Relaxed structures: GaAs/In0.1875Al0.3125Ga0.5As on GaAs(110)

Each layer is strained to the substrate's lattice, and an alloy is one quasirandom cell.

A superlattice of the two layers (Al10As64Ga48In6), relaxed in r2SCAN:
128
Lattice="7.9917 0 0 0 11.302 0 0 0 32.3556" pbc="T T T"
Ga 0.019 0.038 0.998
Ga 3.98 0.036 0.982
As 1.999 4.204 0.985
As 5.994 4.235 0.957
Ga 0.016 5.625 0.99
Ga 3.981 5.628 0.977
As 1.998 9.895 0.953
As 5.996 9.978 1.079
As 0.008 1.437 2.996
As 3.988 1.433 2.989
Ga 1.999 2.84 3.006
Ga 5.992 2.839 2.971
As -0.001 7.074 2.966
As 3.996 7.072 2.962
Ga 1.998 8.489 2.961
Ga 5.992 8.49 3.006
Ga 3.995 0.01 4.979
Ga 7.991 0.011 4.979
As 1.998 4.268 4.988
As 5.993 4.257 4.972
Ga 3.997 5.675 4.975
Ga 7.989 5.675 4.974
As 1.997 9.898 4.969
As 5.993 9.899 5.002
As 0 1.432 6.971
As 3.994 1.429 6.977
Ga 1.998 2.847 6.983
Ga 5.991 2.845 6.976
As 3.996 7.081 6.981
As 7.99 7.085 6.973
Ga 1.998 8.495 6.979
Ga 5.991 8.495 6.997
Ga 3.994 0.023 8.982
Ga 7.991 0.021 8.966
As 1.996 4.257 8.983
As 5.992 4.256 8.979
Ga 3.994 5.672 8.982
Ga 7.991 5.669 8.965
As 1.997 9.909 8.98
As 5.992 9.912 8.988
As 3.993 1.438 10.98
As 7.99 1.427 10.963
Ga 1.994 2.844 10.983
Ga 5.994 2.844 10.982
As 3.994 7.087 10.983
As 7.989 7.077 10.962
Ga 1.994 8.496 10.982
Ga 5.994 8.496 10.982
Ga 3.992 0.019 12.972
Ga 7.99 0.018 12.96
As 2.002 4.256 12.984
As 5.984 4.256 12.986
Ga 3.992 5.663 12.974
Ga 7.989 5.665 12.958
As 2.003 9.909 12.987
As 5.983 9.913 12.977
As 7.989 1.488 14.906
As 7.986 7.141 14.897
As 3.992 1.375 15.005
Ga 2.029 2.833 14.977
Ga 5.956 2.833 14.981
As 3.992 7.026 15
Ga 2.027 8.48 14.979
Ga 5.955 8.481 14.958
In 7.989 -0.001 17.031
As 5.904 4.145 17.049
As 2.079 4.162 17.031
Ga 3.996 5.644 17.044
In 7.984 5.675 17.037
As 5.898 9.782 17.017
Al 3.992 11.282 17.038
As 2.088 9.781 17.053
As 3.995 1.381 19.067
Ga 2.037 2.826 19.076
Al 5.965 2.824 19.107
As 3.997 7.019 19.098
Al 2.03 8.465 19.118
Al 5.962 8.468 19.072
As 0.01 1.492 19.154
As 7.991 7.129 19.188
As 5.993 9.984 20.98
Al 0.027 0.031 21.099
Ga 3.982 0.027 21.099
As 2.016 4.202 21.095
As 5.984 4.23 21.121
Ga 0.019 5.614 21.106
Ga 3.986 5.617 21.106
As 2.015 9.891 21.121
As 0.001 1.464 23.074
Ga 2.032 2.813 23.124
Ga 5.963 2.82 23.132
As 0.095 7.036 23.07
Ga 2.041 8.46 23.123
In 5.968 8.49 23.1
As 3.999 1.361 23.151
As 3.917 6.932 23.152
In 0.025 0.022 25.234
Al 3.975 -0.001 25.216
As 2.079 4.11 25.208
As 5.905 4.127 25.205
In 0.007 5.64 25.243
Ga 3.98 5.603 25.216
As 2.092 9.767 25.201
As 5.901 9.855 25.296
As 3.986 1.377 27.256
Ga 2.036 2.821 27.274
Al 5.96 2.819 27.275
As 3.994 7.004 27.257
Al 2.032 8.461 27.276
Al 5.956 8.463 27.281
As 0.011 1.498 27.367
As 7.99 7.129 27.377
As 5.992 9.972 29.191
Al 0.022 0.022 29.301
Ga 3.978 0.021 29.29
As 2.007 4.209 29.278
As 5.987 4.23 29.284
Ga 0.015 5.62 29.302
Ga 3.983 5.624 29.285
As 2.005 9.882 29.284
As 0 1.404 31.323
As 3.998 1.416 31.307
Ga 1.996 2.822 31.309
Ga 5.997 2.828 31.303
As 0.09 6.974 31.325
As 3.911 6.986 31.306
Ga 1.998 8.473 31.303
In 5.999 8.492 31.315
